Relaxed surfaces of Y5TeSe4 (C2/m)

Miller indices refer to the conventional cell with roughly a = 13.8 Å, b = 4.1 Å, c = 10.2 Å, beta = 119.8°. A slab's termination, or an adsorbate's site, needn't be the most stable one. Unless it was free, the lattice is the bulk crystal's, which may come from another functional.

A (101) slab (12 Se, 3 Te and 15 Y atoms), relaxed in RPBE:
30
Lattice="4.1494 0 0 0 21.0132 0 0 0 21.5363" pbc="T T F"
Te 2.075 18.972 7.36
Se 2.075 2.268 7.644
Se 2.075 10.454 7.643
Se 2.075 14.636 7.563
Se 2.075 6.353 7.689
Y 0 12.554 7.91
Y 0 0.234 8.029
Y 0 16.672 8.001
Y 0 4.298 8.11
Y 0 8.412 8.129
Se 0 0.053 10.724
Y 2.075 14.939 10.722
Se 0 16.941 10.699
Y 2.075 18.972 10.716
Y 2.075 2.139 10.768
Se 0 4.224 10.813
Y 2.075 6.319 10.82
Se 0 8.35 10.838
Y 2.075 10.352 10.815
Te 0 12.645 10.768
Y 0 16.879 13.407
Y 0 20.993 13.426
Y 0 4.043 13.507
Y 0 8.619 13.535
Y 0 12.737 13.626
Se 2.075 18.938 13.847
Se 2.075 2.009 13.892
Se 2.075 14.837 13.893
Se 2.075 10.655 13.973
Te 2.075 6.319 14.176

A (101) slab with N added as an adsorbate (1 N, 24 Se, 6 Te and 30 Y atoms), relaxed in RPBE with the first 40 atoms held:
61
Lattice="8.2989 0 0 0 21.0132 0 0 0 21.5363" pbc="T T F"
Te 2.075 18.972 6.11
Te 6.224 18.972 6.11
Se 2.075 14.636 6.313
Se 6.224 14.636 6.313
Se 2.075 2.268 6.394
Se 6.224 2.268 6.394
Se 2.075 6.353 6.439
Se 6.224 6.353 6.439
Se 2.075 10.454 6.393
Se 6.224 10.454 6.393
Y 0 12.554 6.66
Y 4.149 12.554 6.66
Y 0 0.234 6.779
Y 4.149 0.234 6.779
Y 0 16.672 6.751
Y 4.149 16.672 6.751
Y 0 4.298 6.86
Y 4.149 4.298 6.86
Y 0 8.412 6.879
Y 4.149 8.412 6.879
Se 0 16.941 9.449
Se 4.149 16.941 9.449
Se 0 0.053 9.474
Se 4.149 0.053 9.474
Y 2.075 2.139 9.518
Y 6.224 2.139 9.518
Te 0 12.645 9.518
Te 4.149 12.645 9.518
Y 2.075 14.939 9.472
Y 6.224 14.939 9.472
Y 2.075 18.972 9.466
Y 6.224 18.972 9.466
Se 0 4.224 9.563
Se 4.149 4.224 9.563
Y 2.075 6.319 9.57
Y 6.224 6.319 9.57
Se 0 8.35 9.588
Se 4.149 8.35 9.588
Y 2.075 10.352 9.565
Y 6.224 10.352 9.565
Y 4.216 17.004 12.149
Y 8.232 17.004 12.149
Y 0.012 0.029 12.178
Y 4.137 0.029 12.178
Y 0.019 3.994 12.256
Y 4.131 3.994 12.256
Y 4.232 8.452 12.283
Y 8.217 8.452 12.283
Se 2.075 15.092 12.333
Se 2.075 10.336 12.421
Se 6.224 2.013 12.646
Se 6.224 14.9 12.61
Se 2.075 18.992 12.57
Se 6.224 19.047 12.621
Se 2.075 2.007 12.656
Se 6.224 10.561 12.705
Te 2.075 6.257 12.921
Te 6.224 6.179 12.988
Y 0.425 12.73 13.13
Y 3.725 12.73 13.13
N 2.075 12.745 14.301

A (101) slab (24 Se, 6 Te and 30 Y atoms), relaxed in RPBE with the first 40 atoms held:
60
Lattice="8.2989 0 0 0 21.0132 0 0 0 21.5363" pbc="T T F"
Te 2.075 18.972 6.11
Te 6.224 18.972 6.11
Se 2.075 14.636 6.313
Se 6.224 14.636 6.313
Se 2.075 2.268 6.394
Se 6.224 2.268 6.394
Se 2.075 6.353 6.439
Se 6.224 6.353 6.439
Se 2.075 10.454 6.393
Se 6.224 10.454 6.393
Y 0 12.554 6.66
Y 4.149 12.554 6.66
Y 0 0.234 6.779
Y 4.149 0.234 6.779
Y 0 16.672 6.751
Y 4.149 16.672 6.751
Y 0 4.298 6.86
Y 4.149 4.298 6.86
Y 0 8.412 6.879
Y 4.149 8.412 6.879
Se 0 16.941 9.449
Se 4.149 16.941 9.449
Se 0 0.053 9.474
Se 4.149 0.053 9.474
Y 2.075 2.139 9.518
Y 6.224 2.139 9.518
Te 0 12.645 9.518
Te 4.149 12.645 9.518
Y 2.075 14.939 9.472
Y 6.224 14.939 9.472
Y 2.075 18.972 9.466
Y 6.224 18.972 9.466
Se 0 4.224 9.563
Se 4.149 4.224 9.563
Y 2.075 6.319 9.57
Y 6.224 6.319 9.57
Se 0 8.35 9.588
Se 4.149 8.35 9.588
Y 2.075 10.352 9.565
Y 6.224 10.352 9.565
Y 4.153 16.88 12.158
Y 8.295 16.88 12.158
Y 0.001 20.996 12.176
Y 4.148 20.996 12.176
Y 0.001 4.04 12.257
Y 4.149 4.04 12.257
Y 4.152 8.617 12.285
Y 8.296 8.617 12.285
Y 0.007 12.733 12.374
Y 4.142 12.733 12.374
Se 2.075 2.01 12.642
Se 6.224 2.01 12.64
Se 2.075 14.842 12.638
Se 6.224 14.834 12.637
Se 2.075 18.939 12.592
Se 6.224 18.94 12.594
Se 2.075 10.647 12.719
Se 6.224 10.654 12.715
Te 2.075 6.317 12.922
Te 6.224 6.316 12.921
